Relaxed structures: R-3m Sr3P2O8(01-15) on I-42m Ag2ZnSnS4(103)

1 cell of Sr3P2O8(01-15) on 1 of Ag2ZnSnS4(103), with [2-1-10] along [010]; the film is strained by +1.6% and +0.3% in the plane and −0.4% along its normal. The learned potential PET-MAD placed the film on the substrate, for up to three pairs of terminations. DFT then relaxed up to 6 Å on each side of the interface, with the rest of the substrate held and the rest of the film rigid, and the same atoms of each slab alone.

The interface (14 Ag, 48 O, 12 P, 28 S, 7 Sn, 18 Sr and 7 Zn atoms), relaxed in r2SCAN+rVV10:
134
Lattice="5.4507 0 0 -2.7253 10.1865 0 0 0 53.76" pbc="T T F"
S 1.032 1.687 6.652
S -1.347 8.091 6.974
Ag 2.618 3.295 7.253
Zn -0.5 10.043 7.497
Ag 0.082 6.879 8.38
S 4.274 4.334 8.531
Sn -0.104 2.15 8.76
S 4.023 0.118 8.983
Ag 3.091 8.366 9.252
S 1.569 6.302 10.149
Zn 2.744 4.3 10.35
S 1.408 2.406 10.664
Ag 2.739 0.291 11.153
S -1.397 8.453 11.697
Sn 0 6.497 11.987
S 4.054 4.542 12.276
Ag 0 2.498 12.8
S 4.122 0.399 13.282
Zn 2.725 8.685 13.613
S 1.397 6.784 13.943
Ag 2.725 4.685 14.425
S 1.328 2.641 14.949
Sn 2.725 0.686 15.238
S -1.397 8.917 15.528
Ag 0 6.873 16.051
S 4.122 4.774 16.533
Zn 0 2.873 16.864
S 4.122 0.973 17.194
Ag 2.725 9.06 17.677
S 1.328 7.016 18.2
Sn 2.725 5.061 18.489
S 1.328 3.105 18.779
Ag 2.725 1.061 19.302
S -1.328 9.149 19.785
Zn 0 7.248 20.115
S -1.328 5.348 20.445
Ag 0 3.249 20.928
S 4.054 1.205 21.451
Sn 2.725 9.436 21.741
S 1.328 7.48 22.03
Ag 2.725 5.436 22.553
S 1.397 3.337 23.036
Zn 2.752 1.462 23.37
S -1.298 9.733 23.672
Ag -0.031 7.613 24.168
S -1.371 5.546 24.669
Sn 0.05 3.625 25.04
S 4.028 1.715 25.32
Ag 2.764 9.932 25.759
S 1.55 7.693 26.16
Zn 2.735 5.69 26.565
S 1.32 3.939 27.077
Ag 2.401 1.678 27.246
Sn -0.036 7.969 27.902
S -1.468 9.83 27.943
S -1.267 5.959 28.373
O 1.004 8.563 29.614
O 2.234 1.932 30.03
O 4.803 1.905 29.966
Sr 0.776 3.786 30.734
O 0.967 6.298 30.67
P 3.541 2.119 30.795
Sr 0.763 0.101 30.883
P 0.896 7.798 30.967
Sr 3.546 6.112 31.151
O 3.561 3.616 31.288
O -0.425 8.181 31.678
O 2.105 8.241 31.827
O 3.565 1.174 32.023
O 0.82 2.387 32.837
O -0.417 5.409 33.036
O 2.148 5.43 33.118
O -1.868 10.116 33.447
Sr 0.834 9.713 33.777
Sr 3.592 3.465 33.887
P 0.838 5.652 33.9
P 0.841 1.386 33.998
Sr -1.891 7.531 34.114
O 0.81 7.14 34.363
O 2.104 1.601 34.871
O 5.027 1.574 34.877
O 0.804 4.726 35.117
O 3.556 5.921 35.865
O -0.629 8.967 35.974
O 2.295 8.966 35.974
O 3.559 3.472 36.502
Sr 0.833 3.061 36.843
P -1.892 9.193 36.841
Sr 0.834 7.059 36.933
Sr 3.559 0.873 37.026
P 3.558 4.929 37.031
O 0.832 0.464 37.365
O -0.628 5.154 37.897
O 2.295 5.152 37.898
O -1.891 8.205 38.011
O 0.831 9.469 38.862
O 2.295 2.328 38.971
O 4.821 2.329 38.971
O 0.834 7.02 39.5
P 3.558 2.554 39.838
Sr 3.559 6.609 39.84
Sr 0.834 0.421 39.93
Sr 0.833 4.421 40.023
P 0.833 8.477 40.028
O 3.558 4.012 40.362
O -0.43 8.7 40.895
O 2.097 8.702 40.894
O 3.56 1.567 41.008
O 0.831 2.83 41.859
O -0.493 5.928 41.945
O 2.038 5.913 41.977
O 0.856 0.379 42.491
Sr 0.84 10.122 42.744
P 0.763 6.095 42.839
P 0.801 1.837 43.021
Sr 3.514 4.025 42.986
Sr -1.917 7.946 43.135
O 0.754 7.523 43.458
O -0.499 2.053 43.827
O 2.048 2.058 43.916
O 0.722 5.036 43.939
O 3.355 6.144 44.774
O 2.229 9.565 44.854
O -0.738 9.376 45.383
O 3.57 3.759 45.653
Sr 3.451 1.264 45.786
Sr 0.758 3.653 45.875
P -2.134 9.75 45.985
P 3.512 5.292 46.064
Sr 1.006 7.415 46.063
O 0.638 1.073 46.399
O -0.611 5.606 46.743
O 2.244 5.436 46.903
O 2.864 8.839 47.104

The strained slab of R-3m Sr3P2O8(01-15) alone (48 O, 12 P and 18 Sr atoms), relaxed in r2SCAN+rVV10:
78
Lattice="5.4507 0 0 -2.7253 10.1865 0 0 0 30.72" pbc="T T F"
O 1.525 8.829 6.694
O 4.879 2.034 6.911
O 2.283 1.884 7.058
O 1.043 6.41 7.409
Sr 0.679 0.06 7.74
P 3.61 2.188 7.742
P 1.083 7.92 7.817
Sr 0.914 3.831 7.929
Sr 3.67 6.217 8.011
O 3.557 3.723 8.155
O -0.315 8.287 8.418
O 2.173 8.108 8.944
O 3.753 1.341 9.036
O 0.936 2.467 9.875
O -0.381 5.426 9.898
O 2.161 5.417 9.998
O -1.804 10.156 10.332
Sr 0.869 9.723 10.667
Sr 3.624 3.459 10.823
P 0.862 5.658 10.801
P 0.908 1.391 10.962
Sr -1.889 7.542 11.059
O 0.814 7.13 11.291
O -0.367 1.562 11.825
O 2.166 1.561 11.85
O 0.805 4.714 12.003
O 3.572 5.915 12.791
O -0.614 8.961 12.9
O 2.311 8.96 12.9
O 3.575 3.466 13.429
Sr 0.849 3.055 13.769
P -1.877 9.186 13.767
Sr 0.85 7.053 13.859
Sr 3.574 0.867 13.952
P 3.574 4.922 13.957
O 0.848 0.458 14.291
O -0.612 5.148 14.823
O 2.31 5.145 14.824
O -1.875 8.199 14.937
O 0.847 9.463 15.788
O -0.614 2.322 15.897
O 2.311 2.321 15.897
O 0.849 7.014 16.426
P 3.574 2.548 16.764
Sr 3.574 6.603 16.766
Sr 0.85 0.414 16.857
Sr 0.849 4.415 16.95
P 0.849 8.47 16.954
O 3.573 4.005 17.289
O -0.415 8.693 17.821
O 2.113 8.696 17.82
O 3.575 1.56 17.934
O 0.847 2.824 18.785
O -0.477 5.921 18.871
O 2.053 5.907 18.903
O 0.872 0.372 19.417
Sr 0.855 10.116 19.67
P 0.778 6.089 19.765
P 0.816 1.831 19.947
Sr 3.53 4.019 19.913
Sr -1.902 7.94 20.061
O 0.769 7.517 20.384
O -0.484 2.047 20.753
O 2.064 2.051 20.842
O 0.737 5.029 20.865
O 3.371 6.137 21.7
O 2.244 9.558 21.78
O -0.722 9.369 22.309
O 3.586 3.752 22.579
Sr 3.467 1.257 22.712
Sr 0.774 3.647 22.801
P -2.118 9.744 22.911
P 3.527 5.285 22.99
Sr 1.022 7.409 22.989
O 0.654 1.067 23.325
O -0.595 5.599 23.669
O 2.259 5.429 23.829
O 2.88 8.833 24.03

The interface (14 Ag, 48 O, 12 P, 28 S, 7 Sn, 18 Sr and 7 Zn atoms), relaxed in r2SCAN+rVV10:
134
Lattice="5.4507 0 0 -2.7253 10.1865 0 0 0 53.76" pbc="T T F"
S 3.985 4.014 6.773
S 4.249 0.047 7.015
Sn -0.408 2.152 7.653
S 1.229 6.18 8.232
Ag 2.396 8.393 8.338
Zn 2.656 4.419 8.623
S 1.512 2.341 9.067
Ag 2.998 0.235 9.228
S -1.293 8.511 10.062
Sn 0.01 6.468 10.265
S 4.012 4.549 10.572
Ag -0.029 2.519 11.092
S 4.125 0.396 11.569
Zn 2.731 8.683 11.912
S 1.397 6.784 12.242
Ag 2.725 4.685 12.724
S 1.328 2.641 13.247
Sn 2.725 0.686 13.537
S -1.397 8.917 13.826
Ag 0 6.873 14.349
S 4.122 4.774 14.832
Zn 0 2.873 15.162
S 4.122 0.973 15.493
Ag 2.725 9.06 15.975
S 1.328 7.016 16.498
Sn 2.725 5.061 16.788
S 1.328 3.105 17.077
Ag 2.725 1.061 17.601
S -1.328 9.149 18.083
Zn 0 7.248 18.413
S -1.328 5.348 18.744
Ag 0 3.249 19.226
S 4.054 1.205 19.75
Sn 2.725 9.436 20.039
S 1.328 7.48 20.328
Ag 2.725 5.436 20.852
S 1.397 3.337 21.334
Zn 2.725 1.437 21.665
S -1.328 9.723 21.995
Ag 0 7.624 22.477
S -1.397 5.58 23.001
Sn 0 3.624 23.29
S 3.982 1.728 23.64
Ag 2.717 9.926 24.099
S 1.434 7.774 24.57
Zn 2.665 5.809 24.87
S 1.478 3.838 25.214
Ag 3.063 1.854 26.086
S -1.397 10.072 26.255
Sn -0.118 8.034 26.41
S -1.275 5.927 26.639
Ag -0.163 3.607 27.038
Zn 2.673 10.125 28.109
Ag 2.458 6.381 28.239
S 4.229 1.878 28.323
S 1.058 8.429 28.464
O 1.893 4.832 29.944
O -1.798 7.634 29.942
O -0.983 4.742 30.013
O -2.049 10.169 30.129
Sr 3.244 0.49 30.819
Sr 0.455 2.874 30.8
P 3.164 4.55 30.779
Sr 0.35 6.613 30.889
P -2.068 8.781 30.887
O 3.067 3.049 31.216
O 2.032 8.636 31.635
O -0.895 8.774 31.908
O 3.158 5.426 32.051
O 4.667 1.263 32.779
O 0.421 4.315 32.772
O 1.739 1.267 32.88
O 0.465 6.759 33.4
P 0.449 1.054 33.702
Sr 3.168 7.172 33.73
Sr 3.199 3.205 33.785
P 0.447 5.303 33.941
Sr 0.461 9.371 33.963
O -2.316 9.789 34.253
O -0.817 5.105 34.815
O 1.71 5.076 34.809
O 0.392 2.04 34.875
O 3.16 0.773 35.749
O -0.826 7.914 35.858
O 1.7 7.913 35.857
O 3.163 3.221 36.386
Sr 0.437 3.632 36.727
P 0.437 7.688 36.724
Sr -2.288 9.821 36.817
P 3.162 1.765 36.915
Sr 3.162 5.82 36.91
O 0.436 6.23 37.249
O 1.899 1.542 37.782
O 4.426 1.54 37.78
O 0.438 8.675 37.894
O 3.16 7.411 38.746
O -1.026 4.365 38.854
O 1.899 4.366 38.855
O -2.288 9.86 39.383
Sr 3.163 0.084 39.724
P 3.162 4.139 39.722
Sr 0.438 6.273 39.814
Sr 0.437 2.272 39.907
P 3.162 8.403 39.912
O 3.162 2.682 40.246
O -1.024 8.178 40.777
O 1.899 8.181 40.779
O 3.163 5.127 40.891
O 0.435 3.863 41.743
O 4.562 0.766 41.829
O 1.642 0.78 41.861
O 0.46 6.315 42.375
Sr 3.169 6.758 42.627
P 0.367 0.598 42.723
Sr 3.118 2.669 42.87
P 0.405 4.856 42.905
Sr 0.412 8.934 43.019
O -2.368 9.357 43.342
O -0.895 4.641 43.711
O 0.326 1.658 43.822
O 1.652 4.636 43.8
O 2.959 0.55 44.658
O -0.893 7.316 44.738
O 1.591 7.504 45.266
O 3.174 2.935 45.536
Sr 3.055 5.43 45.67
Sr 0.362 3.04 45.758
P 3.115 1.402 45.948
P 0.195 7.13 45.869
Sr -2.115 9.465 45.947
O 0.242 5.621 46.283
O 4.444 1.088 46.627
O 1.847 1.258 46.787
O -0.257 8.04 46.988
